Relaxed point defects in Rb2Sn2O3 (R-3m)

Each is one defect in a periodic cell, named by the atoms that it adds and removes. Nearby atoms may have rearranged, and its site needn't be the most stable one. Unless it was free, the lattice is the bulk crystal's, which may come from another functional.

One O vacancy (O23Rb16Sn16, charge +2), relaxed in r2SCAN:
55
Lattice="-6.1112 -10.5848 0 -12.2223 0 0 -6.1112 -3.5283 -10.086" pbc="T T T"
O -22.906 -11.51 -10.073
O -19.874 -11.548 -10.071
O -18.335 -8.823 -10.084
O -10.692 -6.188 -10.08
Sn -21.404 -12.471 -9.193
Sn -15.279 -12.336 -9.04
Sn -18.344 -7.058 -9.037
Sn -12.207 -7.065 -9.035
Rb -9.167 -5.292 -7.566
Rb -18.314 -10.58 -7.547
Rb -12.249 -10.574 -7.544
Rb -15.278 -5.381 -7.419
Sn -15.278 -8.823 -6.114
Sn -12.238 -3.525 -6.091
Sn -6.082 -3.518 -6.099
Sn -9.179 -8.85 -6.049
Rb -15.279 -12.352 -5.111
O -16.805 -9.702 -5.066
O -13.756 -9.702 -5.061
Rb -6.118 -7.057 -5.054
O -10.697 -4.41 -5.07
O -7.633 -4.409 -5.098
O -10.702 -9.706 -4.988
O -7.636 -9.705 -5.02
O -15.279 -7.058 -5.047
Rb -12.217 -7.057 -5.038
O -9.167 -7.058 -5.05
O -16.8 -4.412 -5.034
O -13.751 -4.413 -5.028
O -12.223 -1.765 -5.044
O -6.112 -1.765 -5.044
Rb -3.056 -1.764 -4.979
Sn -18.317 -10.589 -4
Sn -12.255 -10.596 -3.991
Sn -15.279 -5.292 -3.98
Sn -9.156 -5.27 -4.042
Rb -15.279 -8.733 -2.672
Rb -9.165 -8.822 -2.526
Rb -12.241 -3.536 -2.545
Rb -6.085 -3.541 -2.548
Sn -12.21 -7.055 -1.054
Sn -6.128 -7.048 -1.056
Sn -3.055 -1.778 -1.049
Sn -9.153 -1.639 -0.896
Rb -6.244 -10.581 -0.003
O -10.698 -7.933 -0.008
O -7.638 -7.927 -0.007
Rb -15.276 -5.296 0.001
Rb -9.168 -5.288 -0.008
O -6.109 -5.294 0.001
O -13.743 -2.653 0.001
O -10.68 -2.573 -0.027
O -7.646 -2.607 -0.031
Rb -5.977 -0.003 -0.002
O -3.054 0 -0.002

One O vacancy (O23Rb16Sn16, charge +1, atomic moments summing to 0.5 μB), loosely relaxed in r2SCAN:
55
Lattice="-6.1112 -10.5848 0 -12.2223 0 0 -6.1112 -3.5283 -10.086" pbc="T T T"
O -22.911 -11.518 -10.072
O -19.863 -11.529 -10.069
Rb -21.389 -8.844 -10.059
O -10.692 -6.18 -10.074
O -7.64 -6.179 -10.078
Sn -21.393 -12.488 -9.157
Sn -15.279 -12.337 -9.036
Sn -18.335 -7.052 -9.04
Sn -12.222 -7.055 -9.039
Rb -18.334 -10.59 -7.556
Rb -12.224 -10.59 -7.556
Rb -9.168 -5.289 -7.552
Rb -15.28 -5.373 -7.454
Sn -15.277 -8.822 -6.121
Sn -9.166 -8.828 -6.08
Sn -12.23 -3.529 -6.091
Sn -6.101 -3.53 -6.092
Rb -15.278 -12.355 -5.075
O -16.802 -9.704 -5.063
O -13.753 -9.701 -5.065
Rb -6.121 -7.058 -5.05
O -10.698 -4.411 -5.052
O -7.642 -4.408 -5.061
O -10.692 -9.706 -5.026
O -7.636 -9.704 -5.036
O -15.279 -7.057 -5.047
Rb -12.213 -7.057 -5.042
O -9.167 -7.057 -5.047
O -13.755 -4.412 -5.031
O -4.581 -4.414 -5.03
O -12.223 -1.765 -5.044
O -6.111 -1.765 -5.045
Rb -3.056 -1.76 -5.016
Sn -18.326 -10.585 -4
Sn -12.234 -10.585 -3.999
Sn -15.279 -5.293 -3.972
Sn -9.168 -5.289 -4.01
Rb -15.277 -8.741 -2.639
Rb -9.165 -8.825 -2.538
Rb -12.223 -3.524 -2.535
Rb -6.109 -3.525 -2.535
Sn -12.219 -7.061 -1.051
Sn -6.112 -7.058 -1.052
Sn -3.055 -1.778 -1.053
Sn -9.163 -1.625 -0.936
Rb -6.22 -10.584 -0.006
O -10.692 -7.936 -0.014
O -7.639 -7.935 -0.013
O -12.224 -5.294 0
Rb -9.167 -5.27 -0.033
O -6.109 -5.294 0
O -10.691 -2.591 -0.027
O -7.642 -2.599 -0.029
Rb -6.001 -0.001 -0.001
O -3.055 -0.001 -0.002

One Sn vacancy (O24Rb16Sn15, charge -2), loosely relaxed in r2SCAN:
55
Lattice="-6.1112 -10.5848 0 -12.2223 0 0 -6.1112 -3.5283 -10.086" pbc="T T T"
O -19.866 -11.479 -10.081
O -16.803 -11.468 -10.081
O -18.325 -8.813 -10.083
O -16.817 -6.155 -10.081
O -12.22 -8.847 -9.994
O -13.772 -6.157 -10.005
O -10.669 -6.162 -9.96
Sn -15.273 -12.353 -9.053
Sn -21.403 -12.348 -9.051
Sn -18.343 -7.051 -9.046
Sn -12.237 -7.059 -8.99
Rb -18.333 -10.589 -7.531
Rb -12.23 -10.701 -7.436
Rb -15.377 -5.241 -7.434
Rb -9.07 -5.233 -7.43
Sn -15.317 -8.846 -6.135
Sn -9.126 -8.847 -6.138
Sn -12.225 -3.486 -6.129
O -13.765 -9.649 -5.118
O -10.689 -9.639 -5.123
O -15.231 -7.101 -5.114
Rb -12.226 -7.06 -5.086
O -9.222 -7.098 -5.124
Rb -6.115 -6.748 -5.127
O -13.691 -4.435 -5.107
O -10.752 -4.431 -5.116
Rb -8.897 -1.926 -5.115
Rb -3.327 -1.92 -5.127
O -16.812 -9.707 -5.023
O -7.637 -9.703 -5.016
O -12.223 -1.758 -5.023
O -12.226 -12.137 -4.851
O -16.626 -4.519 -4.874
O -7.826 -4.52 -4.839
Sn -18.335 -10.585 -3.991
Sn -12.224 -10.414 -3.944
Sn -15.144 -5.377 -3.949
Sn -9.32 -5.384 -3.943
Rb -6.107 -3.533 -2.942
Rb -15.282 -8.825 -2.584
Rb -9.166 -8.824 -2.584
Rb -12.222 -3.522 -2.581
Sn -12.227 -7.056 -1.058
Sn -6.114 -7.019 -1.044
Sn -9.146 -1.779 -1.036
Sn -3.098 -1.789 -1.032
Rb -18.338 -10.587 -0.076
O -9.146 -10.584 -0.021
O -16.819 -7.961 -0.027
O -7.632 -7.955 -0.019
Rb -9.162 -5.286 -0.009
Rb -3.071 -5.287 -0.007
O -13.737 -2.626 -0.023
O -9.195 -0.002 -0.002
Rb -6.117 -0.009 -0.008

One interstitial O atom (O25Rb16Sn16, charge -2), loosely relaxed in r2SCAN:
57
Lattice="-6.1112 -10.5848 0 -12.2223 0 0 -6.1112 -3.5283 -10.086" pbc="T T T"
O -19.92 -11.501 -9.747
Sn -15.314 -12.351 -9.074
Sn -18.349 -7.084 -9.081
Sn -12.22 -7.052 -9.1
Sn -21.498 -12.414 -8.961
Rb -18.316 -10.568 -7.656
Rb -12.235 -10.572 -7.596
Rb -15.275 -5.31 -7.607
Rb -9.18 -5.303 -7.544
Sn -6.026 -3.477 -6.21
Sn -15.291 -8.831 -6.106
Sn -9.153 -8.797 -6.121
Sn -12.192 -3.529 -6.133
O -7.601 -4.386 -5.391
Rb -21.376 -12.34 -5.077
O -18.31 -12.326 -5.113
O -19.829 -9.685 -5.097
O -13.721 -9.696 -5.115
O -10.669 -9.734 -5.089
O -9.15 -7.052 -5.067
O -15.27 -7.03 -5.13
Rb -6.16 -6.976 -5.058
O -13.769 -4.37 -5.109
O -10.684 -4.388 -5.065
Rb -9.123 -1.844 -5.057
Rb -12.174 -7.027 -4.951
O -4.58 -4.407 -5.028
O -6.113 -1.758 -5.03
O -16.76 -9.673 -4.947
Sn -18.336 -10.589 -4.017
Sn -12.216 -10.567 -4.023
Sn -15.259 -5.293 -4.032
Sn -9.226 -5.322 -3.891
Rb -9.214 -8.744 -2.556
O -10.723 -6.191 -2.577
Rb -12.184 -3.609 -2.564
Rb -6.169 -3.566 -2.63
Rb -15.227 -8.787 -2.467
Sn -12.165 -7.027 -1.236
Sn -6.133 -7.067 -1.084
Sn -9.183 -1.779 -1.094
Sn -3.058 -1.768 -1.095
Rb -9.223 -5.326 -0.182
O -15.285 -10.599 -0.07
Rb -12.28 -10.499 -0.051
O -16.822 -7.945 -0.068
O -12.236 -5.295 -0.054
O -4.629 -2.671 -0.146
O -7.629 -7.973 -0.006
O -10.702 -7.948 -0.05
Rb -15.231 -5.387 -0.05
O -6.129 -5.312 -0.015
O -7.67 -2.658 -0.018
O -1.564 -2.665 -0.011
O -10.725 -2.623 -0.032
O -3.085 -0.019 -0.02
Rb -0.023 -0.013 -0.029

One interstitial O atom (O25Rb16Sn16, charge -1, atomic moments summing to 0.7 μB), loosely relaxed in r2SCAN:
57
Lattice="-6.1112 -10.5848 0 -12.2223 0 0 -6.1112 -3.5283 -10.086" pbc="T T T"
O -12.226 -8.835 -10.081
O -13.768 -6.178 -10.076
O -19.847 -11.438 -9.981
Sn -21.399 -12.366 -9.066
Sn -15.282 -12.352 -9.057
Sn -18.333 -7.063 -9.068
Sn -12.211 -7.051 -9.067
Rb -18.333 -10.577 -7.637
Rb -12.222 -10.591 -7.595
Rb -15.288 -5.291 -7.606
Rb -9.176 -5.303 -7.564
Sn -15.302 -8.834 -6.13
Sn -9.174 -8.815 -6.128
Sn -12.229 -3.529 -6.144
Sn -6.106 -3.518 -6.13
O -7.66 -4.441 -5.213
Rb -21.399 -12.35 -5.081
O -18.323 -12.333 -5.118
O -19.842 -9.69 -5.11
O -13.736 -9.702 -5.128
O -10.682 -9.749 -5.086
O -9.161 -7.055 -5.089
O -15.279 -7.041 -5.129
Rb -6.153 -7.026 -5.06
O -13.787 -4.377 -5.103
O -10.696 -4.398 -5.109
Rb -9.166 -1.807 -5.056
O -16.779 -9.687 -4.982
Rb -12.202 -7.041 -4.977
O -4.603 -4.414 -5.032
O -6.13 -1.776 -5.017
Sn -18.351 -10.593 -4.026
Sn -12.237 -10.569 -4.024
Sn -15.276 -5.302 -4.035
Sn -9.254 -5.328 -3.966
Rb -9.204 -8.76 -2.553
O -10.704 -6.18 -2.558
Rb -12.194 -3.594 -2.562
Rb -6.154 -3.563 -2.576
Rb -15.245 -8.791 -2.536
Sn -6.12 -7.054 -1.074
Sn -12.144 -7.021 -1.144
Sn -9.159 -1.785 -1.09
Sn -3.047 -1.763 -1.082
O -15.264 -10.577 -0.098
Rb -12.23 -10.546 -0.059
O -16.79 -7.937 -0.075
Rb -15.244 -5.327 -0.055
Rb -9.194 -5.311 -0.144
O -4.616 -2.661 -0.112
Rb -18.332 -10.588 -0.034
O -7.612 -7.973 -0.005
O -10.7 -7.948 -0.004
O -12.239 -5.291 -0.029
O -1.55 -2.656 0
O -10.714 -2.605 -0.026
O -3.072 -0.013 -0.009

One interstitial Rb atom (O24Rb17Sn16, charge +1), loosely relaxed in r2SCAN:
57
Lattice="-6.1112 -10.5848 0 -12.2223 0 0 -6.1112 -3.5283 -10.086" pbc="T T T"
O -10.695 -6.158 -10.066
O -13.754 -6.144 -10.058
Rb -18.338 -3.673 -9.951
Rb -12.225 -3.568 -10.047
O -13.791 -11.345 -9.398
O -10.662 -11.329 -9.443
Sn -18.334 -7.159 -9.322
Sn -12.229 -7.233 -9.188
Sn -15.432 -12.459 -8.896
Sn -21.261 -12.448 -8.898
Rb -18.334 -10.639 -7.656
Rb -15.311 -5.34 -7.644
Rb -9.139 -5.339 -7.642
Rb -12.212 -10.427 -7.276
Sn -12.217 -3.474 -6.244
Sn -15.23 -8.752 -6.039
Sn -9.195 -8.767 -6.045
Rb -18.328 -7.387 -5.953
Sn -6.101 -3.415 -5.997
O -13.759 -4.476 -5.308
O -10.685 -4.468 -5.287
O -19.835 -9.733 -5.169
O -16.817 -9.737 -5.193
Rb -15.279 -12.286 -5.05
Rb -12.212 -6.991 -5.129
Rb -9.154 -12.284 -5.044
O -12.232 -12.183 -5.016
O -15.582 -6.992 -4.999
O -8.871 -7 -5.015
O -12.224 -1.806 -5.044
O -7.623 -4.249 -4.877
O -13.765 -9.517 -4.83
O -10.673 -9.527 -4.846
O -4.593 -4.232 -4.846
Sn -18.321 -10.582 -4.06
Sn -9.256 -5.218 -4.052
Sn -15.175 -5.207 -4.043
Sn -12.218 -10.449 -3.862
Rb -6.102 -5.985 -3.293
Rb -12.219 -3.526 -2.671
Rb -15.371 -8.809 -2.462
Rb -9.08 -8.81 -2.466
Rb -6.118 -2.971 -2.464
Sn -12.225 -7.207 -1.163
Sn -9.143 -1.735 -1.108
Sn -3.079 -1.745 -1.11
Sn -6.134 -7.434 -0.572
O -6.129 -5.326 -0.455
O -12.231 -5.342 -0.323
O -13.751 -2.679 -0.18
O -10.696 -2.689 -0.199
Rb -15.273 -5.347 -0.06
O -15.417 -10.57 -0.031
O -9.045 -10.573 -0.039
O -13.779 -7.97 -0.035
O -10.658 -7.953 -0.043
Rb -9.181 -5.345 -0.047

One interstitial Sn atom (O24Rb16Sn17, charge +2), loosely relaxed in r2SCAN:
57
Lattice="-6.1112 -10.5848 0 -12.2223 0 0 -6.1112 -3.5283 -10.086" pbc="T T T"
O -21.547 -14.099 -10.084
O -9.061 -3.535 -10.083
O -10.687 -6.162 -10.023
O -13.733 -6.131 -10.017
Rb -12.197 -3.538 -9.948
O -13.737 -11.335 -9.781
Rb -6.111 -3.716 -9.801
O -10.641 -11.254 -9.542
Sn -12.222 -7.364 -9.4
Sn -18.307 -7.206 -9.208
Sn -15.318 -12.389 -8.972
Sn -21.267 -12.406 -8.93
Rb -18.323 -10.666 -7.633
Rb -15.26 -5.336 -7.649
Rb -9.226 -5.316 -7.635
Rb -12.28 -10.581 -7.396
Sn -9.153 -8.818 -6.153
Sn -15.282 -8.849 -6.146
Sn -12.293 -3.521 -6.114
Rb -18.324 -7.428 -5.821
Sn -6.152 -3.526 -5.717
O -15.469 -6.977 -5.261
Rb -12.259 -7.02 -5.33
O -9.017 -6.94 -5.261
O -16.81 -9.766 -5.124
O -7.662 -9.73 -5.063
O -13.906 -4.385 -5.107
O -10.704 -4.415 -5.108
Rb -9.163 -12.307 -4.982
O -12.212 -12.213 -5.025
O -13.764 -9.53 -4.959
O -10.713 -9.504 -5.033
O -12.266 -1.802 -5.034
Rb -9.223 -1.748 -4.973
O -4.843 -4.416 -4.26
O -7.579 -4.238 -4.297
Sn -18.339 -10.595 -4.009
Sn -12.205 -10.356 -3.965
Sn -15.171 -5.464 -3.923
Sn -9.393 -5.434 -3.942
Sn -6.3 -5.641 -3.17
Rb -12.262 -3.505 -2.582
Rb -15.293 -8.906 -2.524
Rb -9.072 -8.85 -2.509
Rb -6.082 -2.562 -2.358
Sn -12.202 -7.2 -1.168
O -6.124 -5.222 -1.069
Sn -9.174 -1.746 -1.054
Sn -3.015 -1.77 -1.043
Sn -5.983 -7.57 -0.854
O -12.222 -5.35 -0.285
O -13.757 -8.002 -0.071
Rb -15.209 -5.351 -0.077
Rb -9.19 -5.363 -0.094
O -10.693 -2.692 -0.098
O -10.67 -7.983 -0.021
O -13.74 -2.682 -0.02

One interstitial Sn atom (O24Rb16Sn17, charge +1, atomic moments summing to 0.5 μB), loosely relaxed in r2SCAN:
57
Lattice="-6.1112 -10.5848 0 -12.2223 0 0 -6.1112 -3.5283 -10.086" pbc="T T T"
Rb -12.233 -3.594 -10.08
O -9.094 -3.584 -10.057
Rb -18.35 -3.775 -9.864
O -13.774 -11.47 -9.495
O -10.673 -11.448 -9.49
Sn -12.238 -7.255 -9.274
Sn -18.351 -7.198 -9.177
Sn -21.223 -12.49 -8.899
Sn -15.462 -12.486 -8.907
Rb -18.341 -10.605 -7.586
Rb -15.263 -5.305 -7.58
Rb -9.214 -5.328 -7.595
Rb -12.238 -10.443 -7.341
Sn -12.24 -3.474 -6.151
Sn -15.287 -8.775 -6.093
Sn -9.171 -8.776 -6.116
Sn -6.145 -3.42 -6.036
Rb -18.333 -7.153 -5.683
O -9.081 -6.971 -5.153
O -10.667 -4.368 -5.174
O -18.334 -12.319 -5.052
O -12.25 -12.173 -5.085
O -19.843 -9.65 -5.095
O -15.379 -6.965 -5.144
Rb -12.236 -6.954 -5.081
O -13.757 -4.394 -5.12
Rb -15.308 -12.296 -5.018
Rb -9.151 -12.291 -5.042
O -16.816 -9.66 -5.049
O -10.679 -9.554 -4.977
O -13.761 -9.525 -4.964
O -4.576 -4.229 -5.003
O -7.601 -4.27 -4.855
Sn -18.347 -10.546 -4.009
Sn -12.226 -10.413 -3.969
Sn -9.204 -5.271 -4.02
Sn -15.301 -5.25 -4.031
Sn -6.237 -5.939 -2.75
Rb -12.229 -3.549 -2.616
Rb -6.092 -2.832 -2.572
Rb -15.335 -8.807 -2.529
Rb -9.128 -8.814 -2.536
Sn -12.232 -7.193 -1.14
Sn -9.202 -1.787 -1.069
Sn -3.041 -1.786 -1.078
Sn -6.113 -7.621 -0.6
O -6.172 -5.419 -0.585
O -12.225 -5.371 -0.204
O -10.671 -8.009 -0.073
Rb -15.275 -5.393 -0.11
Rb -9.205 -5.392 -0.081
O -13.758 -2.732 -0.089
O -13.779 -8.002 -0.044
O -10.696 -2.721 -0.044
O -4.6 -2.686 -0.035
O -7.628 -2.647 -0.025
O -9.265 -0.032 -0.004

O in place of one Rb atom (O25Rb15Sn16, charge +1), loosely relaxed in r2SCAN:
56
Lattice="-6.1112 -10.5848 0 -12.2223 0 0 -6.1112 -3.5283 -10.086" pbc="T T T"
Rb -9.307 -8.841 -10.074
O -16.976 -11.558 -10.01
O -18.493 -8.94 -10.042
Sn -21.837 -12.62 -9.19
O -20.117 -11.62 -9.237
Sn -12.314 -7.114 -9.2
Sn -15.329 -12.452 -9.082
Sn -18.445 -7.074 -9.097
Rb -9.281 -5.364 -7.821
Rb -12.295 -10.506 -7.66
Rb -15.253 -5.406 -7.655
O -22.819 -13.175 -7.509
Rb -18.237 -10.527 -7.43
Sn -15.233 -8.792 -6.123
Sn -9.089 -8.757 -6.114
Sn -12.153 -3.481 -6.138
Sn -5.784 -3.342 -6.108
O -7.499 -4.312 -5.914
Rb -15.243 -12.266 -5.151
Rb -18.248 -7.065 -5.153
Rb -21.25 -12.258 -5.102
O -12.214 -12.305 -5.051
O -13.702 -9.683 -5.094
O -10.663 -9.63 -5.101
Rb -12.127 -6.995 -5.097
O -16.769 -4.494 -5.118
O -13.675 -4.415 -5.101
O -10.61 -4.386 -5.098
O -18.287 -12.332 -5.035
O -19.825 -9.675 -5.039
O -16.751 -9.669 -5.037
O -15.19 -7.054 -5.034
O -9.086 -6.996 -5.025
Sn -8.866 -5.097 -4.354
Sn -18.295 -10.56 -3.958
Sn -12.17 -10.49 -4.028
Sn -15.174 -5.285 -4.029
Rb -15.365 -8.879 -2.626
Rb -9.194 -8.853 -2.533
Rb -12.263 -3.536 -2.545
Rb -6.062 -3.518 -2.546
Sn -6.283 -7.135 -1.159
Sn -9.311 -1.888 -1.166
Sn -3.075 -1.783 -1.166
Sn -12.598 -7.294 -0.68
O -6.206 -5.343 -0.166
O -7.727 -2.725 -0.175
O -4.674 -2.702 -0.179
O -7.834 -7.867 -0.079
O -4.678 -7.865 -0.055
Rb -9.329 -5.393 -0.078
O -10.728 -2.864 -0.092
O -1.662 -2.807 -0.103
O -9.145 -0.139 -0.053
O -3.244 -0.047 -0.095
Rb -6.189 -0.127 -0.001

O in place of one Rb atom (O25Rb15Sn16, charge -1), loosely relaxed in r2SCAN:
56
Lattice="-6.1112 -10.5848 0 -12.2223 0 0 -6.1112 -3.5283 -10.086" pbc="T T T"
O -15.358 -14.106 -10.076
O -13.812 -11.357 -10.082
Rb -15.253 -8.792 -10.082
O -12.224 -8.804 -10.052
Rb -9.227 -8.783 -10.066
O -19.861 -11.445 -10.028
O -15.182 -3.527 -10.029
O -18.326 -8.813 -9.688
Sn -18.352 -6.842 -9.396
Sn -12.269 -6.963 -9.132
Sn -21.465 -12.332 -9.036
Sn -15.261 -12.344 -9.045
Rb -12.246 -10.591 -7.591
O -18.394 -6.22 -7.594
Rb -15.532 -5.275 -7.612
Rb -8.981 -5.273 -7.62
Rb -18.349 -10.58 -7.494
Sn -12.247 -3.492 -6.197
Sn -15.331 -8.751 -6.086
Sn -9.183 -8.759 -6.09
Sn -6.141 -3.444 -6.094
O -13.768 -9.696 -5.158
O -10.704 -4.399 -5.187
O -18.341 -12.34 -5.073
Rb -15.282 -12.31 -5.095
Rb -9.213 -12.307 -5.095
O -10.721 -9.685 -5.102
O -7.672 -9.701 -5.071
Rb -12.246 -7.016 -5.111
O -13.758 -4.396 -5.135
O -4.596 -4.365 -5.077
O -16.815 -9.686 -5.018
Rb -6.138 -7.011 -5.006
O -7.651 -4.377 -5.034
O -9.205 -7.05 -4.948
O -15.257 -7.045 -4.944
O -6.139 -1.741 -4.853
Sn -18.367 -10.569 -3.99
Sn -12.26 -10.487 -3.992
Sn -15.284 -5.216 -4.021
Sn -9.215 -5.222 -4.022
Rb -12.22 -3.477 -2.725
Rb -6.114 -3.555 -2.567
Rb -15.327 -8.767 -2.506
Rb -9.153 -8.774 -2.507
Sn -3.132 -1.653 -1.17
Sn -9.153 -1.624 -1.174
Sn -6.136 -7.053 -1.049
Sn -12.248 -6.932 -0.914
O -13.83 -2.798 -0.366
O -10.601 -2.784 -0.268
O -7.63 -2.635 -0.242
O -16.748 -7.833 -0.076
O -4.577 -2.631 -0.084
Rb -12.236 -10.513 -0.005
O -10.705 -7.915 -0.013

O in place of one Rb atom (O25Rb15Sn16, charge -3), loosely relaxed in r2SCAN:
56
Lattice="-6.1112 -10.5848 0 -12.2223 0 0 -6.1112 -3.5283 -10.086" pbc="T T T"
O -16.82 -11.485 -9.977
O -10.691 -11.409 -10.045
O -18.344 -8.824 -9.968
O -15.217 -3.561 -10.021
Sn -12.246 -7.053 -9.166
Sn -15.218 -12.403 -9.084
Sn -18.35 -6.982 -9.066
Sn -21.509 -12.412 -8.889
Rb -18.424 -10.648 -7.698
Rb -12.225 -10.694 -7.635
Rb -9.098 -5.256 -7.566
Rb -15.369 -5.228 -7.626
O -22.814 -13.163 -7.448
Sn -6.036 -3.488 -6.332
Sn -9.214 -8.847 -6.152
Sn -15.297 -8.811 -6.147
Sn -12.265 -3.561 -6.145
O -16.886 -9.752 -5.275
O -13.818 -9.772 -5.103
O -10.76 -9.69 -5.096
O -7.706 -9.74 -5.08
Rb -12.264 -7.085 -5.062
O -9.207 -7.096 -5.104
Rb -6.193 -6.983 -5.116
O -16.847 -4.476 -5.111
O -13.76 -4.482 -5.077
O -10.739 -4.451 -5.126
Rb -9.14 -1.876 -5.127
O -12.258 -1.818 -5.052
O -6.15 -1.8 -5.066
Rb -3.114 -1.801 -5.131
O -15.323 -7.121 -4.979
O -7.725 -4.474 -4.816
Sn -18.34 -10.587 -4.083
Sn -12.27 -10.624 -4.051
Sn -15.336 -5.297 -4.027
Sn -9.274 -5.359 -3.945
Rb -6.141 -3.552 -2.654
Rb -9.15 -8.868 -2.556
Rb -15.368 -8.876 -2.466
Rb -12.238 -3.497 -2.542
Sn -12.037 -6.948 -1.163
Sn -6.089 -7.131 -1.085
Sn -3.045 -1.768 -1.115
Sn -9.237 -1.703 -1.08
O -13.664 -7.886 -0.568
O -7.634 -2.659 -0.186
O -9.297 -10.591 -0.096
Rb -12.305 -10.471 -0.056
O -7.737 -7.859 -0.124
O -6.137 -5.304 -0.106
O -13.802 -2.755 -0.1
O -10.648 -2.777 -0.068
O -4.576 -2.667 -0.078
Rb -15.222 -5.42 -0.044
Rb -9.156 -5.289 -0.029

O in place of one Rb atom (O25Rb15Sn16, charge -2, atomic moments summing to 0.7 μB), loosely relaxed in r2SCAN:
56
Lattice="-6.1112 -10.5848 0 -12.2223 0 0 -6.1112 -3.5283 -10.086" pbc="T T T"
O -16.752 -6.252 -10.066
O -19.874 -11.444 -9.987
Sn -12.265 -7.009 -9.171
Sn -15.26 -12.341 -9.063
Sn -21.48 -12.348 -9.05
Sn -18.362 -6.898 -8.997
Rb -12.247 -10.658 -7.601
Rb -18.337 -10.527 -7.606
Rb -15.386 -5.241 -7.605
Rb -9.097 -5.243 -7.625
O -18.359 -5.435 -7.498
Sn -6.124 -3.613 -6.241
Sn -15.309 -8.776 -6.125
Sn -9.183 -8.773 -6.131
Sn -12.247 -3.5 -6.114
Rb -15.239 -12.346 -5.091
Rb -9.243 -12.341 -5.092
O -19.884 -9.726 -5.145
O -16.808 -9.709 -5.079
O -13.764 -9.683 -5.147
O -10.705 -9.684 -5.112
Rb -12.238 -7.036 -5.08
Rb -6.13 -7.017 -5.115
O -13.75 -4.409 -5.054
O -10.704 -4.42 -5.128
O -7.658 -4.381 -5.053
O -4.584 -4.374 -5.059
O -15.269 -7.062 -4.994
O -9.181 -7.068 -4.98
O -12.223 -1.765 -5.025
O -6.143 -1.734 -4.915
Sn -18.364 -10.555 -4.022
Sn -12.248 -10.522 -4.011
Sn -15.3 -5.261 -4.007
Sn -9.185 -5.251 -4.019
Rb -6.124 -3.506 -2.626
Rb -15.316 -8.821 -2.521
Rb -9.171 -8.816 -2.526
Rb -12.239 -3.483 -2.476
Sn -6.137 -7.07 -1.095
Sn -9.267 -1.697 -1.083
Sn -3.018 -1.702 -1.078
Sn -12.266 -7.052 -1.029
O -7.649 -2.638 -0.213
O -16.756 -7.836 -0.092
O -12.216 -5.261 -0.075
O -6.12 -5.282 -0.059
O -4.602 -2.632 -0.128
O -15.156 -10.564 0
Rb -12.243 -10.557 -0.03
O -9.303 -10.565 -0.002
O -10.708 -7.928 -0.004
O -7.711 -7.835 -0.044
Rb -9.219 -5.259 -0.029
Rb -3.053 -5.255 -0.007
O -1.595 -2.726 -0.045

O in place of one Sn atom (O25Rb16Sn15, charge -2), loosely relaxed in r2SCAN:
56
Lattice="-6.1112 -10.5848 0 -12.2223 0 0 -6.1112 -3.5283 -10.086" pbc="T T T"
Rb -12.226 -3.527 -10.081
O -19.849 -11.457 -10.006
Rb -6.107 -3.509 -9.967
O -16.741 -6.182 -9.881
O -10.599 -6.15 -9.873
Sn -15.284 -12.333 -9.074
Sn -18.357 -7.131 -9.058
Sn -12.259 -7.066 -9.093
Sn -21.406 -12.355 -9.035
Rb -12.241 -10.395 -7.64
Rb -18.327 -10.624 -7.537
Rb -9 -5.214 -7.473
Rb -15.42 -5.255 -7.37
Sn -12.292 -3.536 -6.152
O -12.249 -12.541 -6.132
Sn -15.331 -8.935 -6.106
Sn -9.153 -8.944 -6.144
O -9.24 -7.101 -5.32
O -10.665 -4.395 -5.309
Rb -12.267 -7.123 -5.228
Rb -8.811 -2.099 -5.155
Rb -3.416 -2.036 -5.232
O -13.739 -9.754 -5.112
O -15.183 -7.183 -5.108
Rb -6.184 -6.754 -5.073
O -12.293 -1.781 -5.089
O -16.813 -9.761 -4.973
O -10.708 -9.696 -5.029
O -7.629 -9.66 -4.984
O -13.621 -4.543 -4.986
O -16.595 -4.62 -4.792
O -6.099 -1.768 -4.66
O -7.875 -4.657 -4.295
Sn -18.364 -10.648 -3.989
Sn -12.245 -10.441 -3.92
Sn -15.117 -5.491 -3.877
Sn -9.56 -5.538 -3.941
Rb -5.991 -3.649 -2.705
Rb -15.311 -8.888 -2.551
Rb -9.147 -8.883 -2.566
Rb -12.258 -3.497 -2.596
Sn -12.258 -7.105 -1.114
Sn -6.098 -7.072 -1.111
Sn -9.214 -1.785 -1.031
Sn -3.073 -1.791 -1.031
O -12.198 -5.264 -0.172
O -9.125 -10.564 -0.064
Rb -9.157 -5.292 -0.125
O -6.072 -5.266 -0.129
O -7.567 -2.58 -0.118
O -15.291 -10.577 -0.033
O -16.8 -7.931 -0.032
O -10.683 -7.917 -0.047
O -7.639 -7.908 -0.024
Rb -15.277 -5.308 -0.007
O -13.673 -2.575 -0.036
